Relaxed surfaces of NaSi6N4 (Cc)

Miller indices refer to the conventional cell with roughly a = 4.9 Å, b = 45.0 Å, c = 5.4 Å, beta = 90.2°. A slab's termination, or an adsorbate's site, needn't be the most stable one. Unless it was free, the lattice is the bulk crystal's, which may come from another functional.

A (010) slab (16 N, 4 Na and 24 Si atoms), relaxed in r2SCAN:
44
Lattice="4.9188 0 0 -0.0196 5.3889 0 0 0 35.3911" pbc="T T F"
Si 1.001 4.408 7.136
Si 4.507 0.61 7.969
Si 0.07 2.801 8.668
Si 2.412 5.335 8.812
Si 1.661 1.768 10.088
Si 3.256 3.567 10.073
Si 1.066 0.902 12.23
Si 3.492 4.526 12.232
N 4.277 0.685 12.588
N 1.803 4.766 12.664
N 1.812 2.043 13.32
N 4.274 3.393 13.303
Si 3.524 1.857 13.694
Si 1.055 3.568 13.719
Na 1.213 0.915 15.337
N 3.754 1.45 15.308
N 1.272 3.956 15.336
Na 3.657 4.48 15.363
Si 3.55 1.841 16.928
Si 1.083 3.533 16.945
N 1.851 2.01 17.381
N 4.305 3.356 17.407
N 4.315 0.661 17.985
N 1.841 4.704 18.011
Si 1.093 0.838 18.446
Si 3.54 4.536 18.463
Na 3.667 1.785 20.028
N 1.282 1.261 20.055
Na 1.203 3.61 20.054
N 3.744 4.144 20.083
Si 1.065 0.874 21.672
Si 3.514 4.552 21.697
N 4.284 0.698 22.088
N 1.802 4.738 22.072
N 1.813 2.071 22.727
N 4.267 3.379 22.804
Si 3.502 1.831 23.159
Si 1.056 3.596 23.161
Si 3.266 0.872 25.319
Si 1.651 4.462 25.303
Si 2.422 2.641 26.579
Si 0.08 0.107 26.723
Si 4.497 3.305 27.422
Si 1.011 1.714 28.255

A (041) slab (48 N, 12 Na and 72 Si atoms), relaxed in r2SCAN with the first 50 atoms held:
132
Lattice="4.9188 0 0 2.4202 25.0022 0 0 0 28.9676" pbc="T T F"
N 4.347 0.258 11.7
Si 1.138 0.671 11.741
Si 4.991 4.597 11.833
Si 2.522 9.927 12.272
Si 6.009 13.891 12.429
Si 5.766 11.535 12.511
N 4.322 14.388 12.459
Na 3.713 17.453 12.695
Si 6.05 19.289 12.842
N 4.351 19.769 12.799
Si 0.839 6.556 12.882
Na 3.703 22.876 13.09
N 1.882 0.181 13.242
Si 3.317 3.772 13.233
N 6.254 17.658 13.19
Si 6.014 24.765 13.234
N 6.244 23.132 13.561
N 1.858 14.874 13.676
Si 3.568 14.646 14.023
N 6.804 20.376 14
Si 2.507 5.706 14.283
Si 6.024 16.378 14.255
Si 3.582 20.035 14.36
N 4.344 0.776 14.452
Si 4.176 7.328 14.519
Si 3.289 9.512 14.456
N 4.312 16.121 14.586
Si 6.04 21.837 14.611
Si 4.957 11.136 14.675
Si 1.125 0.474 14.79
Si 3.56 2.229 15.015
N 4.341 21.501 14.957
N 1.872 1.939 15.42
N 3.77 18.767 15.436
Si 4.169 13.083 15.722
N 1.855 16.688 15.808
Si 3.555 17.142 15.786
N 3.76 24.182 15.835
Na 6.156 19.018 15.897
Si 1.707 10.301 16.085
Si 3.573 22.549 16.145
N 6.795 22.055 16.184
Na 6.147 24.384 16.32
Si 1.719 5.298 16.456
N 4.327 2.58 16.563
Si 1.119 2.994 16.603
Si 4.971 6.92 16.695
Si 2.502 12.25 17.135
Si 5.99 16.214 17.292
N 4.302 16.711 17.321
Na 3.707 14.924 7.418
Si 1.055 9.182 7.627
N 4.261 12.043 7.637
Na 3.7 20.409 7.824
Si 3.436 8.681 7.858
Si 5.768 11.467 7.918
N 4.324 17.307 7.916
Si 0.442 3.615 8.21
N 6.367 15.269 8.243
Si 5.841 16.821 8.305
N 4.316 22.751 8.344
N 6.386 20.745 8.652
Si 5.83 22.282 8.724
N 1.825 12.536 8.848
Si 4.044 1.938 8.989
Si 3.553 12.368 9.124
N 1.876 17.99 9.102
Si 6.015 14.06 9.368
Si 3.599 17.663 9.418
Si 2.369 3.404 9.468
N 6.773 23.457 9.549
Si 3.454 7.208 9.623
Si 4.081 4.965 9.7
N 4.297 13.861 9.686
Si 6.049 19.471 9.705
Si 5.117 8.964 9.848
Si 3.586 23.123 9.823
N 4.335 19.193 10.015
Si 6.015 24.912 10.16
N 4.315 24.654 10.496
N 3.776 16.486 10.625
Si 4.169 10.842 10.888
N 1.851 14.382 10.932
Si 3.561 14.85 10.912
N 3.761 21.887 10.993
Na 6.196 16.708 11.13
Si 1.821 7.946 11.229
Si 3.591 20.227 11.239
N 6.803 19.705 11.294
Na 6.2 22.039 11.543
Si 1.721 2.966 11.66
Si 5.753 13.865 17.331
Na 3.72 19.785 17.475
Si 5.654 8.874 17.708
Si 6.033 21.623 17.744
N 4.33 22.143 17.69
Na 1.343 0.209 17.851
Si 3.229 6.116 17.955
N 6.195 19.98 18.027
Si 3.64 2.107 18.135
N 1.922 2.541 18.14
N 3.868 0.476 18.432
N 1.802 17.23 18.529
Si 3.486 16.944 18.867
N 6.786 22.71 18.935
Si 2.299 7.928 19.162
Si 5.996 18.743 19.199
Si 3.535 11.651 19.257
Si 3.577 22.399 19.268
N 4.447 3.165 19.375
Si 4.13 9.358 19.42
Si 4.998 13.436 19.477
N 4.266 18.412 19.484
Si 6.07 24.216 19.565
Si 1.23 2.856 19.713
Si 3.672 4.691 19.669
N 4.339 23.904 19.849
Si 2.244 13.358 20.166
Si 3.663 15.085 20.346
Si 3.33 19.596 20.289
N 3.881 21.146 20.347
N 2.073 4.299 20.352
Si 0.962 0.038 20.683
N 4.573 5.756 20.729
N 6.73 19.147 20.673
N 1.462 1.601 20.815
Si 1.337 5.715 20.949
Si 4.349 7.585 21.15
N 6.793 24.533 21.08
Na 6.131 21.456 21.158
Na 3.718 1.804 21.52
Si 1.936 7.805 21.607

A (061) slab (48 N, 12 Na and 72 Si atoms), relaxed in r2SCAN with the first 44 atoms held:
132
Lattice="4.9188 0 0 2.4006 27.7545 0 0 0 27.5952" pbc="T T F"
N 1.862 1.605 11.79
Si 2.488 7.226 11.847
Si 4.156 8.864 11.795
Si 3.574 1.191 11.856
Si 4.149 14.741 11.972
Na 3.664 27.06 12.045
N 4.312 23.951 12.302
Si 6.011 23.485 12.429
N 6.205 27.395 12.464
Na 3.674 21.652 12.605
Si 1.687 12.066 12.816
N 4.324 2.402 12.877
N 4.283 18.593 12.91
Si 5.97 18.099 12.968
N 6.215 21.941 13.057
Si 3.54 3.931 13.177
Si 1.105 2.164 13.263
N 6.765 24.758 13.378
Si 2.483 14.169 13.508
Si 5.727 15.793 13.461
N 1.853 3.716 13.626
Si 6.001 26.304 13.724
Si 3.543 24.486 13.792
Si 4.952 8.844 14.009
N 1.819 19.285 14.023
Si 1.7 7.205 14.057
N 4.302 26.034 14.124
Si 5.984 20.868 14.33
Si 3.529 19.121 14.405
N 1.321 1.073 14.518
N 4.308 4.548 14.639
Si 1.099 4.962 14.607
Si 5.719 10.957 14.699
N 4.273 20.672 14.7
Na 3.707 1.357 14.96
N 3.731 23.426 15.074
Si 3.533 27.273 15.11
N 6.755 26.794 15.234
Si 3.277 8.277 15.532
Na 6.117 23.754 15.485
Si 3.25 14.143 15.73
Si 4.918 15.78 15.662
Si 3.516 21.887 15.703
N 6.735 21.445 15.805
Na 3.641 23.747 7.301
N 4.243 26.11 7.377
Si 5.277 4.628 7.488
Si 4.631 11.147 7.742
Si 5.77 25.765 7.827
Na 3.665 18.276 7.864
N 4.289 20.674 7.923
Si 3.531 3.181 8.059
N 6.339 24.246 8.076
Si 5.807 20.273 8.391
N 6.709 27.1 8.386
N 4.263 15.327 8.628
N 6.333 18.733 8.612
Si 3.525 0.874 8.817
Si 3.509 26.736 8.766
Si 1.019 9.664 8.892
Si 5.818 14.912 8.912
N 6.759 21.572 8.958
Si 5.995 12.603 9.062
N 1.853 0.562 9.195
Si 2.809 11.074 9.172
Si 3.562 21.296 9.335
Si 6.006 23.139 9.305
Si 4.964 5.681 9.534
Si 1.804 3.922 9.561
N 1.831 16.139 9.665
N 4.294 22.902 9.659
Si 5.998 17.724 9.924
Si 3.555 15.987 10.001
N 3.672 25.72 10.137
Si 1.121 1.77 10.223
N 4.345 1.347 10.302
Si 0.782 7.825 10.307
N 4.279 17.568 10.27
Na 6.141 25.988 10.645
N 3.738 20.331 10.725
Si 3.541 24.134 10.687
N 6.759 23.617 10.834
Si 3.297 5.133 11.126
Na 6.164 20.654 11.186
Si 5.028 12.686 11.25
Si 3.531 18.77 11.297
Si 3.351 11.041 11.427
N 1.822 18.314 11.41
Si 4.11 11.98 16.118
N 1.847 4.749 16.194
Si 2.431 10.342 16.239
Na 1.289 2.418 16.342
Si 3.569 4.318 16.27
Si 4.141 17.895 16.393
N 4.284 27.118 16.7
N 3.794 2.746 16.824
Na 3.68 24.755 16.937
Si 5.987 26.619 16.85
Si 1.712 15.195 17.197
N 4.291 21.845 17.24
N 4.323 5.519 17.319
Si 5.953 21.31 17.351
N 6.133 25.044 17.433
Si 3.559 7.087 17.54
Si 1.113 5.317 17.689
N 4.337 0.125 17.842
Si 2.464 17.322 17.943
N 1.884 6.859 18.046
Si 5.601 19.1 18.029
Si 3.602 1.726 18.179
Si 3.529 27.634 18.213
Si 4.809 11.893 18.337
N 6.712 22.452 18.433
N 1.877 1.453 18.538
Si 1.701 10.422 18.494
Si 1.002 8.21 18.618
Si 1.639 13.349 18.604
N 4.313 7.999 18.721
Si 3.483 22.181 18.752
Si 5.965 24.055 18.827
N 1.413 4.272 18.982
Si 0.914 2.721 19.151
N 4.247 23.706 19.225
Si 3.779 19.852 19.413
N 3.864 26.563 19.472
N 4.321 2.292 19.62
Na 3.666 4.652 19.685
Si 3.004 11.932 19.805
Si 3.303 25.046 19.752
Si 2.123 18.327 19.993
N 6.694 24.709 20.204
Na 6.094 27.086 20.235
